Relaxed point defects in MgPd3 (I4/mmm)

Each is one defect in a periodic cell, named by the atoms that it adds and removes. Nearby atoms may have rearranged, and its site needn't be the most stable one. Unless it was free, the lattice is the bulk crystal's, which may come from another functional.

One interstitial O atom (Mg18OPd54), relaxed in r2SCAN with the lattice free:
73
Lattice="-5.9082 -5.9082 7.8948 5.9082 -5.9082 7.8948 -23.6329 0.0001 15.7895" pbc="T T T"
Pd -0.008 -1.981 3.929
Pd -3.922 -3.919 5.925
Pd -0.008 -3.931 5.908
Mg -5.916 -1.944 5.924
Pd -1.94 -3.919 7.899
Pd -5.916 -3.78 7.899
Pd -7.91 -1.937 7.899
Mg -5.916 -5.913 9.922
Mg -1.947 -5.913 9.874
Mg 1.931 -5.913 9.874
Pd -7.911 -3.919 9.873
Pd -3.922 -3.919 9.873
Mg -9.869 -1.96 9.864
Pd -1.978 -7.883 11.847
Pd 1.962 -7.883 11.847
Pd -7.893 -5.913 11.823
Pd -3.94 -5.913 11.823
Pd -0.008 -5.913 11.847
Pd -9.855 -3.943 11.847
Pd -5.916 -3.936 11.823
Pd -11.825 -1.981 11.87
Pd -2.002 -9.827 13.82
Mg -7.872 -7.868 13.829
Mg -3.961 -7.868 13.829
Pd -13.807 -5.913 13.803
Pd -9.843 -5.913 13.803
Pd -5.916 -5.913 13.78
Mg -15.778 -3.958 13.829
Mg -11.825 -3.974 13.819
Pd -17.733 -1.987 13.803
Pd -3.984 -9.828 15.794
Pd -5.916 -7.858 15.794
Pd -9.831 -7.845 15.794
Pd -15.787 -5.913 15.794
Pd -11.825 -5.913 15.794
Pd -7.862 -5.913 15.794
Pd -17.733 -3.967 15.794
Pd -13.818 -3.981 15.794
Pd -19.665 -1.998 15.794
Pd -5.916 -9.839 17.785
Mg -11.825 -7.852 17.769
Mg -7.872 -7.868 17.759
Pd -17.733 -5.913 17.808
Pd -13.807 -5.913 17.785
Pd -9.843 -5.913 17.785
Mg -19.688 -3.958 17.759
Mg -15.778 -3.958 17.759
Pd -21.647 -1.999 17.768
Pd -7.886 -9.851 19.741
Pd -13.794 -7.883 19.741
Pd -9.855 -7.883 19.741
Pd -11.825 -5.913 19.741
Pd -21.671 -3.943 19.741
Pd -19.709 -5.913 19.765
Pd -15.756 -5.913 19.765
Mg -13.78 -9.866 21.724
Pd -19.727 -7.907 21.715
Pd -15.738 -7.907 21.715
Mg -25.58 -5.913 21.714
Mg -21.702 -5.913 21.714
Mg -17.733 -5.913 21.666
Pd -15.739 -9.889 23.689
Pd -17.733 -8.046 23.689
Pd -21.709 -7.907 23.689
Pd -27.416 -5.913 23.689
Pd -23.641 -5.913 23.689
Pd -19.866 -5.913 23.689
O -17.733 -5.913 23.689
Mg -17.733 -9.882 25.664
Pd -23.641 -7.895 25.68
Pd -19.727 -7.907 25.663
Pd -19.703 -9.851 27.636
Pd -23.641 -9.845 27.659

One interstitial N atom (Mg18NPd54), relaxed in r2SCAN with the lattice free:
73
Lattice="-5.9249 -5.9249 7.861 5.9249 -5.9249 7.861 -23.6995 0 15.722" pbc="T T T"
Pd -3.954 -1.973 3.935
Pd -3.935 -3.94 5.888
Pd -0.002 -3.94 5.888
Mg -5.921 -1.973 5.926
Pd -3.934 -5.918 7.862
Pd -0.003 -5.918 7.862
Pd 3.956 -5.866 7.862
Pd -5.914 -3.938 7.862
Pd -1.969 -3.938 7.862
Pd -7.893 -1.973 7.862
Mg -5.872 -5.876 9.844
Mg -1.969 -5.925 9.797
Mg 1.935 -5.876 9.844
Pd -7.893 -3.946 9.84
Pd -3.935 -3.94 9.835
Mg -9.866 -1.973 9.797
Pd -5.909 -7.898 11.796
Pd -1.969 -7.898 11.792
Pd -7.893 -5.913 11.796
Pd -3.936 -5.931 11.792
Pd -0.001 -5.931 11.792
Pd -9.861 -3.94 11.792
Pd -1.969 -9.871 13.744
Pd -13.818 -5.925 13.744
Pd -9.86 -5.931 13.749
Pd -5.927 -5.931 13.749
Mg -15.84 -3.994 13.74
Mg -11.797 -3.994 13.74
Pd -17.771 -1.973 13.744
Mg -7.893 -7.898 13.768
Mg -3.941 -7.898 13.787
Pd -3.949 -9.863 15.723
Pd -9.859 -7.898 15.723
Pd -5.928 -7.898 15.723
Pd -15.798 -5.932 15.723
Pd -11.838 -5.932 15.723
Pd -7.893 -5.932 15.723
Pd -17.778 -3.953 15.723
Pd -13.818 -4.005 15.723
Pd -19.743 -1.973 15.723
Pd -5.927 -9.864 17.697
Mg -11.846 -7.898 17.658
Mg -7.893 -7.898 17.677
Pd -17.777 -5.931 17.697
Pd -13.818 -5.925 17.701
Pd -9.86 -5.931 17.697
Mg -15.84 -3.994 17.705
Mg -19.743 -3.946 17.658
Pd -21.716 -1.973 17.701
Pd -7.893 -9.883 19.649
Pd -17.758 -7.898 19.649
Pd -9.878 -7.898 19.649
Pd -19.743 -5.913 19.649
Pd -11.851 -9.865 19.653
Pd -13.818 -7.898 19.653
Pd -15.786 -5.931 19.653
Pd -11.851 -5.931 19.653
Pd -25.668 -3.958 19.657
Pd -21.71 -3.94 19.653
Pd -19.743 -7.898 21.549
Mg -13.818 -9.87 21.648
Pd -15.791 -7.898 21.605
Mg -25.668 -5.925 21.648
Mg -21.765 -5.876 21.601
Mg -17.722 -5.876 21.601
Pd -15.784 -9.878 23.584
Pd -21.775 -7.898 23.584
N -19.743 -7.898 23.584
Pd -17.711 -7.898 23.584
Mg -17.722 -9.919 25.566
Pd -23.695 -7.898 25.562
Pd -19.743 -7.898 25.618
Pd -23.701 -9.865 27.514

One interstitial C atom (CMg18Pd54), relaxed in r2SCAN with the lattice free:
73
Lattice="-5.9219 -5.9219 7.8608 5.9219 -5.9219 7.8608 -23.6877 0 15.7217" pbc="T T T"
Pd -3.95 -1.972 3.94
Pd -3.936 -3.94 5.89
Pd 0.001 -3.94 5.89
Mg -5.919 -1.972 5.925
Pd -3.933 -5.914 7.861
Pd -0.002 -5.914 7.861
Pd 3.954 -5.87 7.861
Pd -5.91 -3.938 7.861
Pd -1.968 -3.937 7.861
Pd -7.89 -1.972 7.861
Mg -5.879 -5.883 9.837
Mg -1.968 -5.923 9.798
Mg 1.944 -5.883 9.837
Pd -7.89 -3.945 9.842
Pd -3.936 -3.94 9.833
Mg -9.86 -1.972 9.798
Pd -5.907 -7.894 11.801
Pd -1.968 -7.894 11.792
Pd -7.89 -5.911 11.801
Pd -3.936 -5.925 11.792
Pd 0.001 -5.925 11.792
Pd -9.858 -3.941 11.792
Pd -1.968 -9.867 13.742
Pd -13.811 -5.921 13.742
Mg -15.822 -3.983 13.747
Mg -11.801 -3.983 13.747
Pd -17.76 -1.972 13.742
Mg -7.89 -7.894 13.772
Mg -3.938 -7.894 13.786
Pd -9.858 -5.926 13.751
Pd -5.921 -5.926 13.751
Pd -3.947 -9.86 15.722
Pd -9.855 -7.894 15.722
Pd -5.924 -7.894 15.722
Pd -15.791 -5.928 15.722
Pd -11.832 -5.928 15.722
Pd -7.89 -5.929 15.722
Pd -17.768 -3.952 15.722
Pd -13.811 -3.995 15.722
Pd -19.733 -1.972 15.722
Pd -5.921 -9.862 17.694
Mg -11.841 -7.894 17.659
Mg -7.89 -7.894 17.673
Pd -17.765 -5.926 17.694
Pd -13.811 -5.921 17.703
Pd -9.858 -5.926 17.694
Mg -15.822 -3.983 17.698
Mg -19.733 -3.943 17.659
Pd -21.707 -1.972 17.703
Pd -7.89 -9.877 19.644
Pd -17.751 -7.894 19.644
Pd -9.872 -7.894 19.644
Pd -19.733 -5.911 19.644
Pd -11.843 -9.862 19.653
Pd -13.811 -7.894 19.653
Pd -15.78 -5.925 19.653
Pd -11.843 -5.925 19.653
Pd -25.655 -3.955 19.661
Pd -21.702 -3.941 19.653
Mg -13.811 -9.865 21.646
Pd -19.733 -7.894 21.557
Pd -15.785 -7.894 21.603
Mg -25.655 -5.923 21.646
Mg -21.744 -5.883 21.608
Mg -17.723 -5.883 21.608
Pd -15.777 -9.874 23.583
Pd -21.757 -7.894 23.583
C -19.733 -7.894 23.583
Pd -17.71 -7.894 23.583
Mg -17.723 -9.905 25.559
Pd -23.682 -7.894 25.564
Pd -19.733 -7.894 25.609
Pd -23.687 -9.862 27.513

One interstitial He atom (HeMg18Pd54), relaxed in r2SCAN with the lattice free:
73
Lattice="-5.9007 -5.9007 7.9144 5.9007 -5.9007 7.9144 -23.6027 0 15.8288" pbc="T T T"
Pd 0.001 -2.091 4.029
Pd -3.928 -3.932 5.923
Mg -5.899 -1.96 5.941
Pd 0.001 -3.968 5.956
Pd 0.001 -5.904 7.927
Pd -5.899 -3.886 7.866
Pd -1.969 -3.935 7.926
Pd -7.867 -1.973 7.926
Mg -5.899 -5.904 9.463
Mg -1.966 -5.904 9.87
Mg 1.969 -5.904 9.87
Pd -7.85 -3.953 9.918
Pd -3.948 -3.953 9.918
Mg -9.835 -1.968 9.865
He -5.899 -5.904 11.218
Pd -1.948 -7.891 11.866
Pd 1.951 -7.891 11.866
Pd -7.987 -5.904 11.943
Pd -3.811 -5.904 11.943
Pd 0.001 -5.904 11.867
Pd -13.749 -3.916 11.866
Pd -9.851 -3.916 11.866
Pd -15.713 -1.952 11.866
Pd -1.97 -9.833 13.837
Mg -7.879 -7.884 13.886
Mg -3.919 -7.884 13.886
Pd -13.735 -5.904 13.87
Pd -9.864 -5.904 13.87
Pd -5.899 -5.904 13.872
Mg -15.72 -3.923 13.886
Mg -11.8 -3.946 13.856
Pd -17.701 -1.938 13.87
Pd -3.929 -9.836 15.84
Pd -9.832 -7.874 15.84
Pd -5.899 -7.875 15.826
Pd -15.729 -5.904 15.826
Pd -11.8 -5.904 15.841
Pd -7.871 -5.904 15.826
Pd -17.701 -3.932 15.826
Pd -13.768 -3.933 15.84
Pd -19.671 -1.971 15.84
Pd -5.899 -9.835 17.812
Mg -11.8 -7.871 17.784
Mg -7.864 -7.869 17.78
Pd -17.701 -5.904 17.801
Pd -13.769 -5.904 17.812
Pd -9.831 -5.904 17.812
Mg -19.666 -3.938 17.78
Mg -15.735 -3.938 17.78
Pd -21.65 -1.954 17.833
Pd -17.701 -7.858 19.781
Pd -13.788 -7.853 19.781
Pd -19.655 -5.904 19.781
Pd -15.746 -5.904 19.781
Pd -11.8 -5.904 19.781
Pd -21.613 -3.954 19.781
Pd -17.701 -3.949 19.781
Pd -11.8 -9.716 19.858
Mg -13.78 -9.824 21.8
Pd -19.672 -7.875 21.751
Pd -15.729 -7.875 21.751
Mg -25.559 -5.904 21.77
Mg -21.644 -5.904 21.77
Mg -17.701 -5.904 21.794
Pd -17.701 -7.921 23.695
Pd -27.484 -5.903 23.695
Pd -19.718 -5.904 23.695
Pd -15.732 -9.834 23.754
Pd -21.631 -7.872 23.754
Mg -17.701 -9.836 25.699
Pd -23.601 -7.872 25.726
Pd -19.651 -7.854 25.747
Pd -19.688 -9.855 27.695
